Relaxed structures: P-62m TaN(10-10) on Fd-3m ZnCr2O4(111)

4 cells of TaN(10-10) on 2 of ZnCr2O4(111), with [1-213] along [10-1]; the film is strained by +1.0% and −1.8% in the plane and +0.7% along its normal. The learned potential PET-MAD placed the film on the substrate, for up to three pairs of terminations. DFT then relaxed up to 6 Å on each side of the interface, with the rest of the substrate held and the rest of the film rigid, and the same atoms of each slab alone.

The interface (32 Cr, 36 N, 64 O, 36 Ta and 16 Zn atoms), relaxed in r2SCAN+rVV10:
184
Lattice="5.8641 0 0 -0.0701 10.1971 0 0 0 48" pbc="T T F"
O 5.233 8.032 7.423
Zn 5.697 6.668 8.634
Cr 4.554 9.121 8.643
Zn 1.64 0.892 9.46
O 3.168 10.058 9.58
O 0.268 5.208 9.743
O 5.789 10.15 9.73
O 1.576 2.715 9.809
O 4.422 2.58 9.89
O 1.437 7.649 9.983
O 4.448 7.759 9.993
Cr 0.04 3.511 10.623
Cr 4.555 0.925 10.887
Cr 2.942 8.467 10.92
Cr 2.971 3.265 10.954
Cr 1.333 6.044 11.051
Cr 0.021 8.537 11.05
O 1.609 4.336 11.863
O 4.41 9.461 11.949
O 4.461 4.139 11.993
O 3.169 1.748 12.105
O 5.846 1.849 12.051
O 2.799 6.896 12.113
O 1.524 9.264 12.079
O 0.125 6.954 12.231
Zn 4.387 5.942 12.727
Zn 1.53 0.914 12.759
Cr 4.547 2.618 13.297
Cr 1.54 7.726 13.375
Zn 1.574 4.322 13.887
Zn 4.46 9.435 13.919
O 4.502 1.076 14.581
O -0.018 3.402 14.609
O 3.16 3.383 14.581
O 1.535 6.175 14.581
O 0.193 8.481 14.581
O 2.88 8.501 14.609
O 1.57 0.914 14.695
O 4.467 6.012 14.695
Cr 0.105 1.768 15.737
Cr 3.037 1.768 15.737
Cr 4.486 4.317 15.737
Cr 0.07 6.866 15.737
Cr 3.002 6.866 15.737
Cr 1.519 9.415 15.737
O 4.504 2.621 16.779
O 1.537 7.72 16.779
O 0.228 0.133 16.865
O 2.915 0.152 16.894
O 1.572 2.459 16.894
O 3.125 5.231 16.865
O 5.812 5.251 16.894
O 4.469 7.557 16.894
Zn 1.536 4.306 17.536
Zn 4.433 9.405 17.536
Cr 1.554 0.904 18.136
Cr 4.451 6.003 18.136
Zn 4.468 2.6 18.736
Zn 1.501 7.699 18.736
O 0.193 1.656 19.378
O 2.88 1.676 19.407
O 4.432 4.448 19.378
O 3.09 6.754 19.378
O 5.777 6.774 19.407
O 1.465 9.546 19.378
O 1.5 4.285 19.492
O 4.397 9.384 19.492
Cr 0.07 0.041 20.535
Cr 3.002 0.041 20.535
Cr 1.519 2.59 20.535
Cr 0.035 5.139 20.535
Cr 2.967 5.139 20.535
Cr 4.416 7.689 20.535
O 1.537 0.895 21.577
O 4.434 5.993 21.577
O 4.469 0.732 21.691
O 0.158 3.504 21.663
O 2.845 3.524 21.691
O 1.502 5.831 21.691
O 3.055 8.603 21.663
O 5.742 8.623 21.691
Zn 4.436 2.583 22.349
Zn 1.473 7.674 22.27
Cr 4.361 9.378 22.904
Cr 1.522 4.272 22.963
Zn 1.557 0.907 23.539
Zn 4.414 5.925 23.536
O 4.305 7.799 24.101
O 5.717 10.165 24.078
O 1.591 2.74 24.235
O 0.16 5.01 24.204
O 1.465 7.616 24.221
O 3.054 10.139 24.186
O 4.458 2.585 24.323
O 2.853 5.014 24.289
Cr -0.027 8.501 25.074
Cr 4.513 0.876 25.304
Cr 2.87 8.496 25.327
Cr 0.09 3.382 25.358
Cr 1.465 5.979 25.35
Cr 3.062 3.393 25.487
O 1.34 9.297 26.214
O 0.016 6.907 26.314
O 0.081 1.708 26.391
O 4.328 9.392 26.372
O 1.465 4.327 26.463
O 2.782 6.906 26.52
O 3.373 1.776 26.594
O 4.622 3.928 26.67
Zn 4.4 5.803 27.131
Zn 1.739 0.852 27.153
Cr 0.004 8.535 27.437
Ta 5.113 2.2 28.223
Ta 0.922 4.589 28.486
Ta 2.306 7.277 28.542
N 5.847 0.031 28.643
Ta 3.729 9.791 28.572
N 1.351 2.609 28.688
N 2.906 5.216 28.695
N 4.416 7.797 28.694
N 3.627 1.423 29.602
N 5.062 3.908 29.587
N 0.701 6.45 29.637
N 2.137 9.02 29.718
Ta 1.541 0.896 29.904
Ta 3.005 3.436 29.944
Ta 4.487 5.96 29.938
Ta 0.084 8.514 30.034
Ta 4.487 0.905 31.405
N 1.816 2.426 31.435
Ta 0.062 3.425 31.388
N 3.286 4.961 31.444
Ta 1.535 5.96 31.43
N 4.734 7.496 31.464
Ta 2.998 8.53 31.47
N 0.304 10.096 31.457
Ta 1.57 0.884 32.937
Ta 3.021 3.423 32.942
Ta 4.473 5.966 32.948
Ta 0.057 8.523 32.959
N 3.65 1.375 33.204
N 5.101 3.915 33.199
N 0.683 6.468 33.214
N 2.126 9.031 33.23
N 5.855 0.093 34.177
N 1.44 2.642 34.177
N 2.888 5.191 34.177
N 4.336 7.74 34.177
Ta 5.229 2.157 34.455
Ta 0.814 4.706 34.455
Ta 2.262 7.255 34.455
Ta 3.711 9.805 34.455
N 4.035 1.15 35.974
Ta 2.299 2.153 35.951
N 5.483 3.699 35.974
Ta 3.747 4.702 35.951
N 1.068 6.248 35.974
Ta 5.196 7.252 35.951
N 2.516 8.798 35.974
Ta 0.78 9.801 35.951
Ta 5.248 2.144 37.472
Ta 0.833 4.693 37.472
Ta 2.281 7.242 37.472
Ta 3.729 9.791 37.472
N 0.015 0.087 37.708
N 1.464 2.636 37.708
N 2.912 5.186 37.708
N 4.361 7.735 37.708
N 3.694 1.347 38.789
N 5.143 3.897 38.789
N 0.727 6.446 38.789
N 2.176 8.995 38.789
Ta 1.549 0.894 39.021
Ta 2.998 3.444 39.021
Ta 4.446 5.993 39.021
Ta 0.031 8.542 39.021
N 1.733 2.476 40.381
N 3.181 5.025 40.381
N 4.63 7.574 40.381
N 0.214 10.124 40.381
Ta 4.527 0.874 40.532
Ta 0.112 3.424 40.532
Ta 1.56 5.973 40.532
Ta 3.009 8.522 40.532

The slab of Fd-3m ZnCr2O4(111) alone (32 Cr, 64 O and 16 Zn atoms), relaxed in r2SCAN+rVV10:
112
Lattice="5.8641 0 0 -0.0701 10.1971 0 0 0 34.56" pbc="T T F"
O 5.233 8.032 6.567
Zn 5.697 6.668 7.778
Cr 4.554 9.121 7.787
Zn 1.64 0.892 8.604
O 3.168 10.058 8.724
O 0.268 5.208 8.887
O 5.789 10.15 8.874
O 4.422 2.58 9.034
O 1.576 2.715 8.953
O 1.437 7.649 9.127
O 4.448 7.759 9.137
Cr 0.04 3.511 9.766
Cr 4.555 0.925 10.031
Cr 2.971 3.265 10.098
Cr 2.942 8.467 10.064
Cr 1.333 6.044 10.195
Cr 0.021 8.537 10.194
O 1.609 4.336 11.007
O 4.461 4.139 11.137
O 4.41 9.461 11.093
O 3.169 1.748 11.249
O 5.846 1.849 11.195
O 1.524 9.264 11.223
O 2.799 6.896 11.257
O 0.125 6.954 11.375
Zn 1.53 0.914 11.903
Zn 4.387 5.942 11.871
Cr 4.547 2.618 12.441
Cr 1.54 7.726 12.519
Zn 1.574 4.322 13.031
Zn 4.46 9.435 13.063
O 4.502 1.076 13.725
O 3.16 3.383 13.725
O 1.535 6.175 13.725
O 0.193 8.481 13.725
O 1.57 0.914 13.839
O -0.018 3.402 13.753
O 4.467 6.012 13.839
O 2.88 8.501 13.753
Cr 0.105 1.768 14.881
Cr 3.037 1.768 14.881
Cr 4.486 4.317 14.881
Cr 0.07 6.866 14.881
Cr 3.002 6.866 14.881
Cr 1.519 9.415 14.881
O 4.504 2.621 15.923
O 1.537 7.72 15.923
O 0.228 0.133 16.009
O 2.915 0.152 16.038
O 1.572 2.459 16.038
O 3.125 5.231 16.009
O 5.812 5.251 16.038
O 4.469 7.557 16.038
Zn 1.536 4.306 16.68
Zn 4.433 9.405 16.68
Cr 1.554 0.904 17.28
Cr 4.451 6.003 17.28
Zn 4.468 2.6 17.88
Zn 1.501 7.699 17.88
O 0.193 1.656 18.522
O 4.432 4.448 18.522
O 3.09 6.754 18.522
O 1.465 9.546 18.522
O 2.88 1.676 18.55
O 1.5 4.285 18.637
O 5.777 6.774 18.55
O 4.397 9.384 18.637
Cr 0.07 0.041 19.679
Cr 3.002 0.041 19.679
Cr 1.519 2.59 19.679
Cr 0.035 5.139 19.679
Cr 2.967 5.139 19.679
Cr 4.416 7.689 19.679
O 1.537 0.895 20.721
O 4.434 5.993 20.721
O 4.469 0.732 20.835
O 0.158 3.504 20.807
O 2.845 3.524 20.835
O 1.502 5.831 20.835
O 3.055 8.603 20.807
O 5.742 8.623 20.835
Zn 4.433 2.587 21.505
Zn 1.472 7.676 21.481
Cr 4.38 9.373 22.047
Cr 1.473 4.276 22.098
Zn 1.563 0.944 22.675
Zn 4.448 5.974 22.656
O 5.744 10.159 23.243
O 2.814 5.098 23.334
O 4.381 7.82 23.309
O 3.059 10.16 23.281
O 1.477 2.748 23.371
O 0.145 5.044 23.359
O 1.481 7.679 23.43
O 4.389 2.607 23.47
Cr 4.565 0.874 24.357
Cr 0.001 8.553 24.394
Cr 2.946 3.576 24.479
Cr 1.46 5.997 24.518
Cr 2.943 8.585 24.471
Cr 0.006 3.427 24.603
O 4.459 9.454 25.433
O 1.505 4.322 25.488
O 1.46 9.332 25.48
O 5.651 1.738 25.628
O 4.369 4.196 25.576
O 0.109 6.961 25.633
O 2.739 7.022 25.716
Zn 4.324 6.011 25.869
Zn 0.161 0.295 26.734
Cr 1.265 7.997 26.803
O 0.546 9.132 27.921

The strained slab of P-62m TaN(10-10) alone (36 N and 36 Ta atoms), relaxed in r2SCAN+rVV10:
72
Lattice="5.8641 0 0 -0.0701 10.1971 0 0 0 25.6" pbc="T T F"
Ta 5.381 2.098 6.827
Ta 0.965 4.647 6.827
Ta 2.414 7.197 6.827
Ta 3.862 9.746 6.827
N 0.036 0.109 6.944
N 1.485 2.658 6.944
N 2.933 5.207 6.944
N 4.382 7.756 6.944
N 3.67 1.392 7.823
N 5.119 3.941 7.823
N 0.703 6.49 7.823
N 2.152 9.04 7.823
Ta 1.628 0.878 8.19
Ta 3.076 3.427 8.19
Ta 4.525 5.976 8.19
Ta 0.109 8.525 8.19
Ta 4.534 0.894 9.651
N 1.868 2.432 9.68
Ta 0.119 3.443 9.651
N 3.316 4.981 9.68
Ta 1.567 5.992 9.651
N 4.765 7.531 9.68
Ta 3.016 8.542 9.651
N 0.349 10.08 9.68
Ta 1.618 0.884 11.181
Ta 3.066 3.433 11.181
Ta 4.515 5.982 11.181
Ta 0.099 8.532 11.181
N 3.691 1.383 11.438
N 5.14 3.933 11.438
N 0.724 6.482 11.438
N 2.173 9.031 11.438
N 0.034 0.102 12.407
N 1.482 2.652 12.407
N 2.931 5.201 12.407
N 4.38 7.75 12.407
Ta 5.272 2.166 12.685
Ta 0.857 4.715 12.685
Ta 2.305 7.265 12.685
Ta 3.754 9.814 12.685
N 4.078 1.159 14.204
Ta 2.342 2.163 14.181
N 5.526 3.709 14.204
Ta 3.79 4.712 14.181
N 1.111 6.258 14.204
Ta 5.239 7.261 14.181
N 2.559 8.807 14.204
Ta 0.823 9.81 14.181
Ta 5.291 2.153 15.702
Ta 0.876 4.703 15.702
Ta 2.324 7.252 15.702
Ta 3.773 9.801 15.702
N 0.058 0.097 15.938
N 1.507 2.646 15.938
N 2.955 5.195 15.938
N 4.404 7.744 15.938
N 3.737 1.357 17.019
N 5.186 3.906 17.019
N 0.77 6.455 17.019
N 2.219 9.005 17.019
Ta 1.592 0.904 17.251
Ta 3.041 3.453 17.251
Ta 4.489 6.003 17.251
Ta 0.074 8.552 17.251
N 1.776 2.486 18.611
N 3.224 5.035 18.611
N 4.672 7.584 18.611
N 0.257 10.133 18.611
Ta 4.57 0.884 18.762
Ta 0.154 3.433 18.762
Ta 1.603 5.982 18.762
Ta 3.052 8.532 18.762

The interface (32 Cr, 36 N, 64 O, 36 Ta and 16 Zn atoms), relaxed in r2SCAN+rVV10:
184
Lattice="5.8641 0 0 -0.0701 10.1971 0 0 0 48" pbc="T T F"
O 0.058 9.345 7.361
Zn 1.468 9.624 8.543
Cr 4.679 9.455 8.613
O 3.112 10.088 9.384
Zn 4.53 6.019 9.539
O 4.503 7.901 9.791
O 0.04 0.064 9.944
O 0.239 5.099 9.873
O 2.951 5.098 9.86
O 1.54 7.857 9.908
O 4.553 2.707 10.013
Cr 1.589 6.083 10.737
Cr 3 8.611 10.919
Cr 4.622 1.05 10.955
Cr 0.026 3.643 11.031
Cr 3.173 3.622 11
Cr 0.09 8.624 11.028
O 1.604 4.24 11.925
O 4.399 9.502 11.949
O 3.19 1.887 12.044
O 0.03 1.939 12.145
O 0.224 6.989 12.089
O 2.877 6.978 12.065
O 1.566 9.312 12.136
O 4.515 4.251 12.247
Zn 1.618 0.969 12.751
Zn 4.483 6.139 12.788
Cr 1.561 7.716 13.343
Cr 4.515 2.629 13.385
Zn 1.569 4.321 13.921
Zn 4.46 9.427 13.941
O 4.502 1.076 14.605
O -0.018 3.402 14.634
O 3.16 3.383 14.605
O 1.535 6.175 14.605
O 0.193 8.481 14.605
O 2.88 8.501 14.634
O 1.57 0.914 14.72
O 4.467 6.012 14.72
Cr 0.105 1.768 15.762
Cr 3.037 1.768 15.762
Cr 4.486 4.317 15.762
Cr 0.07 6.866 15.762
Cr 3.002 6.866 15.762
Cr 1.519 9.415 15.762
O 4.504 2.621 16.804
O 1.537 7.72 16.804
O 0.228 0.133 16.89
O 2.915 0.152 16.918
O 1.572 2.459 16.918
O 3.125 5.231 16.89
O 5.812 5.251 16.918
O 4.469 7.557 16.918
Zn 1.536 4.306 17.561
Zn 4.433 9.405 17.561
Cr 1.554 0.904 18.16
Cr 4.451 6.003 18.16
Zn 4.468 2.6 18.76
Zn 1.501 7.699 18.76
O 0.193 1.656 19.403
O 2.88 1.676 19.431
O 4.432 4.448 19.403
O 3.09 6.754 19.403
O 5.777 6.774 19.431
O 1.465 9.546 19.403
O 1.5 4.285 19.517
O 4.397 9.384 19.517
Cr 0.07 0.041 20.559
Cr 3.002 0.041 20.559
Cr 1.519 2.59 20.559
Cr 0.035 5.139 20.559
Cr 2.967 5.139 20.559
Cr 4.416 7.689 20.559
O 1.537 0.895 21.601
O 4.434 5.993 21.601
O 4.469 0.732 21.715
O 0.158 3.504 21.687
O 2.845 3.524 21.715
O 1.502 5.831 21.715
O 3.055 8.603 21.687
O 5.742 8.623 21.715
Zn 1.47 7.671 22.317
Zn 4.439 2.586 22.36
Cr 4.371 9.385 22.931
Cr 1.489 4.265 22.977
Zn 1.513 0.892 23.554
Zn 4.409 5.931 23.582
O 4.3 7.813 24.124
O 1.498 2.724 24.22
O 0.142 4.986 24.229
O 2.797 5.071 24.249
O 3.043 10.134 24.198
O 5.695 10.164 24.177
O 4.466 2.602 24.328
O 1.421 7.638 24.273
Cr 5.761 8.488 25.213
Cr 2.883 8.499 25.312
Cr 4.444 0.91 25.352
Cr 0.01 3.409 25.441
Cr 3.006 3.438 25.368
Cr 1.412 5.971 25.371
O 5.763 6.845 26.194
O 3.143 1.823 26.334
O 1.352 9.25 26.257
O 1.501 4.258 26.521
O 4.269 9.397 26.495
O 5.793 1.741 26.613
O 2.667 6.969 26.624
Zn 1.708 0.819 26.818
Zn 4.464 4.325 27.382
Cr 0.993 7.771 27.398
O 1.074 6.16 28.453
Ta 1.498 4.16 28.617
Ta 4.223 9.371 28.568
Ta 5.789 1.726 28.666
Ta 2.997 6.757 28.728
N 1.619 0.72 28.797
N 3.191 3.23 28.802
N 4.575 5.707 28.834
N 0.006 8.458 28.853
Ta 2.861 1.7 30.178
Ta 5.773 6.768 30.178
Ta 1.326 9.367 30.196
Ta 4.326 4.219 30.259
N 3.425 9.834 30.417
N 4.954 2.17 30.478
N 0.58 4.683 30.455
N 2.021 7.302 30.482
N 1.29 0.91 31.469
N 2.746 3.451 31.484
N 4.207 6.019 31.474
N 5.63 8.545 31.463
Ta 5.087 0.405 31.711
Ta 0.688 2.948 31.719
Ta 2.125 5.509 31.713
Ta 3.573 8.065 31.707
Ta 2.151 0.408 33.227
N 5.353 1.948 33.23
Ta 3.607 2.955 33.236
N 0.939 4.501 33.227
Ta 5.058 5.511 33.233
N 2.385 7.055 33.226
Ta 0.635 8.057 33.226
N 3.828 9.6 33.222
Ta 5.087 0.416 34.723
Ta 0.672 2.965 34.723
Ta 2.12 5.514 34.723
Ta 3.569 8.064 34.723
N 1.3 0.901 35.002
N 2.749 3.45 35.002
N 4.197 6 35.002
N 5.646 8.549 35.002
N 4.955 2.175 35.96
N 0.539 4.724 35.96
N 1.988 7.274 35.96
N 3.436 9.823 35.96
Ta 2.883 1.681 36.245
Ta 4.332 4.23 36.245
Ta 5.78 6.779 36.245
Ta 1.365 9.329 36.245
Ta 5.808 1.683 37.729
Ta 1.392 4.232 37.729
Ta 2.841 6.781 37.729
Ta 4.289 9.331 37.729
N 1.698 0.67 37.766
N 3.146 3.22 37.766
N 4.595 5.769 37.766
N 0.179 8.318 37.766
Ta 2.934 1.651 39.265
Ta 4.383 4.2 39.265
Ta -0.033 6.75 39.265
Ta 1.416 9.299 39.265
N 5.011 2.143 39.603
N 0.595 4.692 39.603
N 2.044 7.241 39.603
N 3.492 9.79 39.603
Ta 5.29 0.294 40.543
Ta 0.875 2.844 40.543
Ta 2.323 5.393 40.543
Ta 3.772 7.942 40.543
N 1.402 0.85 40.568
N 2.85 3.399 40.568
N 4.299 5.948 40.568
N 5.747 8.498 40.568

The slab of Fd-3m ZnCr2O4(111) alone (32 Cr, 64 O and 16 Zn atoms), relaxed in r2SCAN+rVV10:
112
Lattice="5.8641 0 0 -0.0701 10.1971 0 0 0 35.84" pbc="T T F"
O 0.058 9.345 7.124
Zn 1.468 9.624 8.306
Cr 4.679 9.455 8.377
O 3.112 10.088 9.147
Zn 4.53 6.019 9.302
O 0.239 5.099 9.636
O 2.951 5.098 9.623
O 4.503 7.901 9.554
O 0.04 0.064 9.707
O 1.54 7.857 9.671
O 4.553 2.707 9.776
Cr 1.589 6.083 10.5
Cr 4.622 1.05 10.718
Cr 3 8.611 10.682
Cr 0.026 3.643 10.794
Cr 3.173 3.622 10.763
Cr 0.09 8.624 10.791
O 1.604 4.24 11.688
O 4.399 9.502 11.712
O 3.19 1.887 11.807
O 2.877 6.978 11.828
O 0.03 1.939 11.909
O 0.224 6.989 11.852
O 1.566 9.312 11.9
O 4.515 4.251 12.01
Zn 1.618 0.969 12.514
Zn 4.483 6.139 12.551
Cr 4.515 2.629 13.148
Cr 1.561 7.716 13.106
Zn 1.569 4.321 13.684
Zn 4.46 9.427 13.705
O 4.502 1.076 14.369
O -0.018 3.402 14.397
O 3.16 3.383 14.369
O 1.535 6.175 14.369
O 0.193 8.481 14.369
O 2.88 8.501 14.397
O 1.57 0.914 14.483
O 4.467 6.012 14.483
Cr 0.105 1.768 15.525
Cr 3.037 1.768 15.525
Cr 4.486 4.317 15.525
Cr 0.07 6.866 15.525
Cr 3.002 6.866 15.525
Cr 1.519 9.415 15.525
O 4.504 2.621 16.567
O 1.537 7.72 16.567
O 0.228 0.133 16.653
O 2.915 0.152 16.681
O 1.572 2.459 16.681
O 3.125 5.231 16.653
O 5.812 5.251 16.681
O 4.469 7.557 16.681
Zn 1.536 4.306 17.324
Zn 4.433 9.405 17.324
Cr 1.554 0.904 17.924
Cr 4.451 6.003 17.924
Zn 4.468 2.6 18.523
Zn 1.501 7.699 18.523
O 0.193 1.656 19.166
O 2.88 1.676 19.194
O 4.432 4.448 19.166
O 3.09 6.754 19.166
O 5.777 6.774 19.194
O 1.465 9.546 19.166
O 1.5 4.285 19.28
O 4.397 9.384 19.28
Cr 0.07 0.041 20.322
Cr 3.002 0.041 20.322
Cr 1.519 2.59 20.322
Cr 0.035 5.139 20.322
Cr 2.967 5.139 20.322
Cr 4.416 7.689 20.322
O 1.537 0.895 21.364
O 4.434 5.993 21.364
O 4.469 0.732 21.479
O 0.158 3.504 21.45
O 2.845 3.524 21.479
O 1.502 5.831 21.479
O 3.055 8.603 21.45
O 5.742 8.623 21.479
Zn 1.469 7.675 22.123
Zn 4.434 2.579 22.16
Cr 1.49 4.286 22.707
Cr 4.368 9.37 22.721
Zn 1.487 0.782 23.286
Zn 4.407 5.932 23.334
O 1.446 2.682 23.882
O 4.325 7.795 23.926
O 0.141 4.992 23.975
O 2.821 5.008 24.006
O 3 10.096 23.971
O 5.689 10.133 23.993
O 4.387 2.557 24.131
O 1.426 7.614 24.064
Cr 0.091 3.3 25.101
Cr 2.81 3.295 25.091
Cr 1.455 5.897 25.144
Cr 2.866 8.483 25.108
Cr 5.794 8.473 25.053
Cr 4.394 0.839 25.203
O 1.459 4.209 26.093
O 0.012 6.809 26.131
O 4.344 9.252 26.13
O 3.017 1.775 26.177
O 5.739 1.797 26.211
O 1.391 9.168 26.298
O 2.703 6.954 26.419
Zn 1.44 0.862 26.531
Zn 4.264 7.385 27.363
Cr 1.064 7.653 27.456
O 5.609 7.677 28.604

The strained slab of P-62m TaN(10-10) alone (36 N and 36 Ta atoms), relaxed in r2SCAN+rVV10:
72
Lattice="5.8641 0 0 -0.0701 10.1971 0 0 0 25.6" pbc="T T F"
Ta 0.094 1.688 6.907
Ta 1.542 4.237 6.907
Ta 2.991 6.786 6.907
Ta 4.44 9.335 6.907
N 1.746 0.734 6.99
N 3.194 3.284 6.99
N 4.643 5.833 6.99
N 0.227 8.382 6.99
Ta 2.953 1.732 8.362
Ta 4.401 4.282 8.363
Ta -0.015 6.831 8.363
Ta 1.434 9.38 8.363
N 5.081 2.196 8.631
N 0.665 4.745 8.631
N 2.114 7.295 8.631
N 3.562 9.844 8.631
N 1.401 0.937 9.67
N 2.85 3.486 9.67
N 4.298 6.036 9.67
N 5.747 8.585 9.67
Ta 5.194 0.438 9.912
Ta 0.778 2.987 9.912
Ta 2.227 5.536 9.912
Ta 3.675 8.086 9.912
Ta 2.253 0.441 11.424
N 5.448 1.984 11.414
Ta 3.702 2.99 11.424
N 1.033 4.533 11.414
Ta 5.15 5.54 11.424
N 2.481 7.082 11.414
Ta 0.735 8.089 11.424
N 3.93 9.632 11.414
Ta 5.184 0.448 12.916
Ta 0.768 2.997 12.916
Ta 2.216 5.546 12.916
Ta 3.665 8.095 12.916
N 1.397 0.933 13.194
N 2.845 3.482 13.194
N 4.294 6.031 13.194
N 5.742 8.581 13.194
N 5.051 2.207 14.153
N 0.636 4.756 14.153
N 2.084 7.305 14.153
N 3.533 9.855 14.153
Ta 2.979 1.712 14.437
Ta 4.428 4.261 14.437
Ta 0.012 6.811 14.437
Ta 1.461 9.36 14.437
Ta 0.04 1.714 15.921
Ta 1.489 4.263 15.921
Ta 2.937 6.813 15.921
Ta 4.386 9.362 15.921
N 1.794 0.702 15.958
N 3.243 3.251 15.958
N 4.691 5.801 15.958
N 0.276 8.35 15.958
Ta 3.031 1.683 17.457
Ta 4.479 4.232 17.457
Ta 0.064 6.781 17.457
Ta 1.512 9.331 17.457
N 5.107 2.174 17.796
N 0.692 4.723 17.796
N 2.14 7.273 17.796
N 3.589 9.822 17.796
Ta 5.387 0.326 18.735
Ta 0.971 2.875 18.735
Ta 2.42 5.424 18.735
Ta 3.868 7.974 18.735
N 1.498 0.881 18.76
N 2.946 3.431 18.76
N 4.395 5.98 18.76
N -0.021 8.529 18.76

The interface (32 Cr, 36 N, 64 O, 36 Ta and 16 Zn atoms), relaxed in r2SCAN+rVV10:
184
Lattice="5.8641 0 0 -0.0701 10.1971 0 0 0 48" pbc="T T F"
O 5.233 8.032 7.407
Zn 5.697 6.668 8.617
Cr 4.554 9.121 8.626
Zn 1.64 0.892 9.443
O 3.168 10.058 9.563
O 0.268 5.208 9.726
O 5.789 10.15 9.713
O 1.576 2.715 9.792
O 4.422 2.58 9.873
O 1.437 7.649 9.966
O 4.448 7.759 9.976
Cr 0.04 3.511 10.606
Cr 4.555 0.925 10.871
Cr 2.971 3.265 10.937
Cr 2.942 8.467 10.903
Cr 1.333 6.044 11.034
Cr 0.021 8.537 11.033
O 1.609 4.336 11.846
O 4.41 9.461 11.932
O 5.846 1.849 12.034
O 4.461 4.139 11.976
O 3.169 1.748 12.088
O 2.799 6.896 12.096
O 1.524 9.264 12.062
O 0.125 6.954 12.214
Zn 1.53 0.914 12.742
Zn 4.387 5.942 12.71
Cr 4.547 2.618 13.28
Cr 1.54 7.726 13.358
Zn 1.574 4.322 13.871
Zn 4.46 9.435 13.902
O 4.502 1.076 14.564
O -0.018 3.402 14.592
O 3.16 3.383 14.564
O 1.535 6.175 14.564
O 0.193 8.481 14.564
O 2.88 8.501 14.592
O 1.57 0.914 14.678
O 4.467 6.012 14.678
Cr 0.105 1.768 15.72
Cr 3.037 1.768 15.72
Cr 4.486 4.317 15.72
Cr 0.07 6.866 15.72
Cr 3.002 6.866 15.72
Cr 1.519 9.415 15.72
O 0.228 0.133 16.849
O 4.504 2.621 16.762
O 3.125 5.231 16.849
O 1.537 7.72 16.762
O 2.915 0.152 16.877
O 1.572 2.459 16.877
O 5.812 5.251 16.877
O 4.469 7.557 16.877
Zn 1.536 4.306 17.519
Zn 4.433 9.405 17.519
Cr 1.554 0.904 18.119
Cr 4.451 6.003 18.119
Zn 4.468 2.6 18.719
Zn 1.501 7.699 18.719
O 0.193 1.656 19.361
O 2.88 1.676 19.39
O 4.432 4.448 19.361
O 3.09 6.754 19.361
O 5.777 6.774 19.39
O 1.465 9.546 19.361
O 1.5 4.285 19.476
O 4.397 9.384 19.476
Cr 0.07 0.041 20.518
Cr 3.002 0.041 20.518
Cr 1.519 2.59 20.518
Cr 0.035 5.139 20.518
Cr 2.967 5.139 20.518
Cr 4.416 7.689 20.518
O 1.537 0.895 21.56
O 0.158 3.504 21.646
O 4.434 5.993 21.56
O 3.055 8.603 21.646
O 4.469 0.732 21.674
O 2.845 3.524 21.674
O 1.502 5.831 21.674
O 5.742 8.623 21.674
Zn 4.433 2.576 22.329
Zn 1.469 7.675 22.284
Cr 1.479 4.266 22.926
Cr 4.379 9.387 22.896
Zn 1.514 0.887 23.522
Zn 4.394 5.949 23.52
O 5.749 0.004 24.144
O 4.352 7.824 24.121
O 3.058 10.143 24.144
O 1.43 2.725 24.153
O 0.139 5.022 24.174
O 2.796 5.03 24.214
O 1.465 7.669 24.241
O 4.36 2.539 24.304
Cr -0.042 8.578 25.198
Cr 2.905 3.351 25.345
Cr 1.455 5.978 25.297
Cr 2.917 8.554 25.28
Cr 4.401 0.913 25.369
Cr 5.835 3.397 25.364
O 0.009 6.917 26.225
O 1.415 9.371 26.202
O 4.357 4.051 26.302
O 4.363 9.401 26.44
O 1.414 4.332 26.5
O 5.779 1.8 26.556
O 2.759 6.943 26.554
Zn 2.129 1.093 26.756
Zn 4.469 5.795 26.819
Cr 1.141 7.894 27.417
O 2.516 8.785 28.422
Ta 5.795 1.876 28.562
Ta 1.566 4.419 28.591
Ta 4.341 9.583 28.572
N 1.637 0.986 28.738
N 3.186 3.417 28.78
N 4.707 5.899 28.77
N 0.062 8.553 28.82
Ta 2.981 6.829 28.862
Ta 1.367 9.573 30.132
Ta 2.889 1.923 30.158
Ta 4.38 4.404 30.175
Ta -0.041 6.956 30.192
N 5 2.367 30.412
N 0.622 4.883 30.404
N 3.49 10.048 30.405
N 2.018 7.461 30.525
N 1.326 1.097 31.427
N 4.243 6.194 31.438
N 5.686 8.764 31.434
N 2.797 3.646 31.458
Ta 5.127 0.609 31.671
Ta 0.728 3.144 31.69
Ta 2.176 5.682 31.698
Ta 3.614 8.257 31.687
Ta 2.192 0.601 33.193
N 5.394 2.139 33.194
Ta 3.65 3.145 33.206
N 0.978 4.689 33.201
Ta 5.099 5.699 33.202
N 2.43 7.244 33.206
Ta 0.681 8.254 33.197
N 3.872 9.799 33.193
Ta 5.13 0.607 34.694
Ta 0.714 3.157 34.694
Ta 2.163 5.706 34.694
Ta 3.611 8.255 34.694
N 1.343 1.093 34.972
N 2.791 3.642 34.972
N 4.24 6.191 34.972
N 5.688 8.741 34.972
N 4.997 2.367 35.931
N 0.582 4.916 35.931
N 2.03 7.465 35.931
N 3.479 10.015 35.931
Ta 2.925 1.872 36.215
Ta 4.374 4.421 36.215
Ta -0.042 6.971 36.215
Ta 1.407 9.52 36.215
N 1.74 0.862 37.736
Ta 5.85 1.874 37.699
N 3.189 3.411 37.736
Ta 1.435 4.423 37.699
N 4.637 5.961 37.736
Ta 2.883 6.973 37.699
N 0.222 8.51 37.736
Ta 4.332 9.522 37.699
Ta 2.977 1.843 39.236
Ta 4.425 4.392 39.236
Ta 0.01 6.941 39.236
Ta 1.458 9.491 39.236
N 5.053 2.334 39.574
N 0.637 4.883 39.574
N 2.086 7.433 39.574
N 3.534 9.982 39.574
Ta 5.333 0.486 40.513
N 1.444 1.041 40.539
Ta 0.917 3.035 40.513
N 2.892 3.591 40.539
Ta 2.366 5.584 40.513
N 4.341 6.14 40.539
Ta 3.814 8.134 40.513
N 5.789 8.689 40.539
